Relaxed surfaces of MgB7 (Imma)

Miller indices refer to the conventional cell with roughly a = 5.9 Å, b = 10.4 Å, c = 8.1 Å. A slab's termination, or an adsorbate's site, needn't be the most stable one. Unless it was free, the lattice is the bulk crystal's, which may come from another functional.

A (010) slab (56 B and 8 Mg atoms), relaxed in r2SCAN+rVV10 with the first 22 atoms held:
64
Lattice="5.9541 0 0 0 8.0934 0 0 0 23.8695" pbc="T T F"
B 0.927 1.321 10.431
B 5.027 1.321 10.431
B 2.05 2.725 10.431
B 3.904 2.725 10.431
B 1.506 4.408 10.579
B 4.448 4.408 10.579
B 2.977 5.473 10.626
B 0 6.667 10.626
B 1.471 7.732 10.579
B 4.483 7.732 10.579
B 0 4.981 11.24
B 2.977 7.159 11.24
B 0 0.198 11.499
B 2.977 3.849 11.499
Mg 2.977 1.098 12.371
Mg 0 2.949 12.371
Mg 1.489 6.07 12.371
Mg 4.466 6.07 12.371
B 0 0.198 13.243
B 2.977 3.849 13.243
B 0 4.981 13.501
B 2.977 7.159 13.501
Mg 1.489 2.023 6.917
Mg 4.466 2.023 6.917
Mg 0 5.174 7.486
Mg 2.977 6.966 7.486
B 2.977 4.308 8.015
B 0 7.832 8.015
B 2.977 0.988 8.29
B 0 3.059 8.29
B 0 1.396 8.837
B 2.977 2.65 8.837
B 1.46 0.368 8.916
B 4.494 0.368 8.916
B 1.517 3.678 8.916
B 4.437 3.678 8.916
B 2.042 5.356 9.13
B 3.912 5.356 9.13
B 0.935 6.784 9.13
B 5.019 6.784 9.13
B 1.503 4.411 14.144
B 4.451 4.411 14.144
B 2.977 5.473 14.09
B 0 6.667 14.09
B 1.474 7.729 14.144
B 4.48 7.729 14.144
B 0.929 1.322 14.321
B 5.025 1.322 14.321
B 2.048 2.725 14.321
B 3.906 2.725 14.321
B 2.027 5.405 15.606
B 3.928 5.405 15.606
B 0.95 6.735 15.606
B 5.004 6.735 15.606
B 1.476 0.358 15.795
B 4.479 0.358 15.795
B 1.501 3.689 15.795
B 4.453 3.689 15.795
B 0 1.401 15.888
B 2.977 2.645 15.888
B 2.977 1.005 16.184
B 0 3.042 16.184
B 2.977 4.241 16.386
B 0 7.899 16.386

A (010) slab (56 B and 8 Mg atoms), relaxed in r2SCAN+rVV10:
64
Lattice="5.9541 0 0 0 8.0934 0 0 0 24.7418" pbc="T T F"
Mg 1.716 0.182 6.628
Mg 4.591 0.993 6.746
B 0.036 7.853 8.123
B 3.014 0.967 8.381
B 3.006 4.248 8.353
B 0.029 3.027 8.539
B 0.042 1.363 8.843
B 3.01 2.621 8.828
B 1.534 3.676 8.935
B 4.482 3.687 8.922
B 4.527 0.329 8.965
B 1.503 0.35 8.968
B 2.06 5.41 9.132
B 3.967 5.41 9.131
B 0.971 6.747 9.136
B 5.06 6.742 9.137
B 0.971 1.328 10.406
B 5.063 1.326 10.401
B 2.085 2.712 10.399
B 3.948 2.711 10.391
B 1.54 4.402 10.591
B 4.492 4.403 10.589
B 3.016 5.468 10.647
B 0.039 6.667 10.647
B 1.511 7.733 10.591
B 4.524 7.729 10.592
B 0.038 4.967 11.26
B 3.016 7.169 11.257
B 0.043 0.244 11.498
B 3.018 3.806 11.468
Mg 3.03 1.12 12.342
Mg 0.053 2.927 12.399
Mg 1.526 6.072 12.37
Mg 4.503 6.068 12.371
B 3.02 3.802 13.244
B 0.041 0.24 13.274
B 0.039 4.971 13.485
B 3.015 7.173 13.482
B 1.547 4.411 14.15
B 3.016 5.473 14.095
B 0.039 6.672 14.094
B 4.488 4.407 14.15
B 1.515 7.737 14.153
B 4.517 7.738 14.15
B 5.062 1.334 14.343
B 2.086 2.721 14.341
B 3.948 2.718 14.335
B 0.971 1.335 14.35
B 2.083 5.398 15.605
B 3.948 5.393 15.606
B 0.99 6.73 15.611
B 5.037 6.73 15.61
B 1.505 0.359 15.819
B 4.511 0.37 15.807
B 1.55 3.718 15.777
B 4.48 3.696 15.774
B 0.033 1.426 15.914
B 3.019 2.684 15.899
B 3.006 1.02 16.203
B 0.037 3.08 16.361
B 0.029 7.892 16.389
B 3.013 4.287 16.619
Mg 1.614 3.054 17.996
Mg 4.693 3.864 18.113

A (011) slab (56 B and 8 Mg atoms), relaxed in r2SCAN+rVV10:
64
Lattice="5.9541 0 0 2.9771 6.5977 0 0 0 25.8339" pbc="T T F"
B 5.117 3.479 7.233
B 6.791 3.479 7.233
B 4.616 5.27 7.24
B 7.292 5.27 7.24
Mg 5.954 1.276 7.395
B 5.954 6.308 7.589
B 2.977 5.311 7.668
B 2.06 2.719 8.238
B 3.894 2.719 8.238
B 5.954 4.641 8.216
B 2.977 1.185 8.518
B 2.977 3.988 9.05
B 1.534 1.647 9.539
B 4.42 1.647 9.539
Mg 4.446 5.852 9.57
Mg 7.462 5.852 9.57
B 5.954 0.91 9.708
B 4.451 3.389 9.921
B 7.457 3.389 9.921
B 5.954 4.279 9.99
B 2.977 0.943 10.355
B 2.977 3.769 10.925
B 2.059 2.227 11.189
B 3.895 2.227 11.189
B 5.954 5.961 11.219
B 5.954 0.181 11.286
B 2.977 5.122 12.002
B 4.463 6.179 12.119
B 7.445 6.179 12.119
Mg 5.954 3.878 12.249
B 0.937 1.338 12.298
B 5.017 1.338 12.298
B 3.914 5.26 13.536
B 7.994 5.26 13.536
Mg 2.977 2.72 13.585
B 1.486 0.418 13.715
B 4.468 0.418 13.715
B 5.954 1.476 13.832
B 2.977 6.417 14.548
B 2.977 0.637 14.615
B 5.036 4.371 14.645
B 6.872 4.371 14.645
B 5.954 2.828 14.908
B 5.954 5.654 15.479
B 2.977 2.319 15.844
B 1.474 3.209 15.912
B 4.48 3.209 15.912
B 2.977 5.687 16.126
Mg 1.469 0.745 16.264
Mg 4.485 0.745 16.264
B 4.511 4.951 16.295
B 7.397 4.951 16.295
B 5.954 2.61 16.784
B 5.954 5.413 17.316
B 2.977 1.956 17.618
B 5.037 3.878 17.596
B 6.871 3.878 17.596
B 2.977 0.29 18.245
B 5.954 1.287 18.166
Mg 2.977 5.322 18.439
B 1.639 1.327 18.594
B 4.315 1.327 18.594
B 2.14 3.119 18.601
B 3.814 3.119 18.601

A (010) slab (56 B and 8 Mg atoms), relaxed in r2SCAN+rVV10 with the first 32 atoms held:
64
Lattice="5.9541 0 0 0 8.0934 0 0 0 24.7418" pbc="T T F"
B 0.927 1.321 10.431
B 5.027 1.321 10.431
B 2.05 2.725 10.431
B 3.904 2.725 10.431
B 1.506 4.408 10.579
B 4.448 4.408 10.579
B 2.977 5.473 10.626
B 0 6.667 10.626
B 1.471 7.732 10.579
B 4.483 7.732 10.579
B 0 4.981 11.24
B 2.977 7.159 11.24
B 0 0.198 11.499
B 2.977 3.849 11.499
Mg 2.977 1.098 12.371
Mg 0 2.949 12.371
Mg 1.489 6.07 12.371
Mg 4.466 6.07 12.371
B 0 0.198 13.243
B 2.977 3.849 13.243
B 0 4.981 13.501
B 2.977 7.159 13.501
B 2.977 5.473 14.116
B 0 6.667 14.116
B 1.506 4.408 14.162
B 4.448 4.408 14.162
B 1.471 7.732 14.162
B 4.483 7.732 14.162
B 0.927 1.321 14.31
B 5.027 1.321 14.31
B 2.05 2.725 14.31
B 3.904 2.725 14.31
Mg 0 5.307 7.593
B 0 7.869 8.128
B 2.977 4.243 8.254
B 2.977 0.997 8.547
B 0 3.04 8.493
B 0 1.397 8.836
B 2.977 2.651 8.83
B 1.456 0.372 8.924
B 4.499 0.372 8.924
B 1.522 3.685 8.918
B 4.432 3.685 8.918
B 2.039 5.405 9.124
B 3.915 5.405 9.124
B 0.954 6.793 9.15
B 5 6.793 9.15
B 2.043 5.345 15.617
B 3.911 5.345 15.617
B 0.956 6.744 15.625
B 4.998 6.744 15.625
B 1.491 0.397 15.815
B 4.463 0.397 15.815
B 1.504 3.684 15.814
B 4.451 3.684 15.814
B 0 1.429 15.884
B 2.977 2.634 15.871
B 0 3.067 16.391
B 0 7.905 16.409
B 2.977 1.025 16.539
B 2.977 4.259 16.71
Mg 2.977 6.939 17.133
Mg 1.561 2.541 17.917
Mg 4.394 2.541 17.917

A (010) slab (84 B and 12 Mg atoms), relaxed in r2SCAN+rVV10 with the first 40 atoms held:
96
Lattice="5.9541 0 0 0 8.0934 0 0 0 29.0804" pbc="T T F"
B 0 4.981 11.24
B 2.977 7.159 11.24
B 0 0.198 11.499
B 2.977 3.849 11.499
Mg 2.977 1.098 12.371
Mg 0 2.949 12.371
Mg 1.489 6.07 12.371
Mg 4.466 6.07 12.371
B 0 0.198 13.243
B 2.977 3.849 13.243
B 0 4.981 13.501
B 2.977 7.159 13.501
B 2.977 5.473 14.116
B 0 6.667 14.116
B 1.506 4.408 14.162
B 4.448 4.408 14.162
B 1.471 7.732 14.162
B 4.483 7.732 14.162
B 0.927 1.321 14.31
B 5.027 1.321 14.31
B 2.05 2.725 14.31
B 3.904 2.725 14.31
B 2.05 5.368 15.642
B 3.904 5.368 15.642
B 0.927 6.772 15.642
B 5.027 6.772 15.642
B 1.471 0.362 15.79
B 4.483 0.362 15.79
B 0 1.427 15.837
B 2.977 2.62 15.837
B 1.506 3.685 15.79
B 4.448 3.685 15.79
B 2.977 0.935 16.451
B 0 3.112 16.451
B 2.977 4.244 16.709
B 0 7.896 16.709
Mg 1.489 2.023 17.582
Mg 4.466 2.023 17.582
Mg 0 5.144 17.582
Mg 2.977 6.996 17.582
Mg 1.489 2.023 6.9
Mg 4.466 2.023 6.9
Mg 0 5.189 7.479
Mg 2.977 6.951 7.479
B 2.977 4.328 8.014
B 0 7.812 8.014
B 2.977 0.985 8.273
B 0 3.062 8.273
B 0 1.391 8.815
B 2.977 2.656 8.815
B 1.46 0.362 8.905
B 4.494 0.362 8.905
B 1.517 3.685 8.905
B 4.437 3.685 8.905
B 2.042 5.359 9.144
B 3.912 5.359 9.144
B 0.935 6.781 9.144
B 5.019 6.781 9.144
B 0.927 1.326 10.395
B 5.027 1.326 10.395
B 2.05 2.72 10.395
B 3.904 2.72 10.395
B 1.504 4.393 10.584
B 4.45 4.393 10.584
B 1.473 7.747 10.584
B 4.481 7.747 10.584
B 2.977 5.456 10.653
B 0 6.684 10.653
B 2.977 4.273 18.476
B 0 7.867 18.476
B 2.977 0.929 18.691
B 0 3.117 18.691
B 0 1.423 19.3
B 2.977 2.624 19.3
B 1.475 0.363 19.357
B 4.479 0.363 19.357
B 1.502 3.684 19.357
B 4.452 3.684 19.357
B 2.045 5.372 19.548
B 3.909 5.372 19.548
B 0.932 6.768 19.548
B 5.022 6.768 19.548
B 0.95 1.359 20.816
B 5.004 1.359 20.816
B 2.027 2.688 20.816
B 3.927 2.688 20.816
B 1.5 4.401 21.015
B 4.454 4.401 21.015
B 1.477 7.739 21.015
B 4.477 7.739 21.015
B 2.977 5.446 21.113
B 0 6.694 21.113
B 0 5.051 21.406
B 2.977 7.089 21.406
B 0 0.199 21.602
B 2.977 3.848 21.602
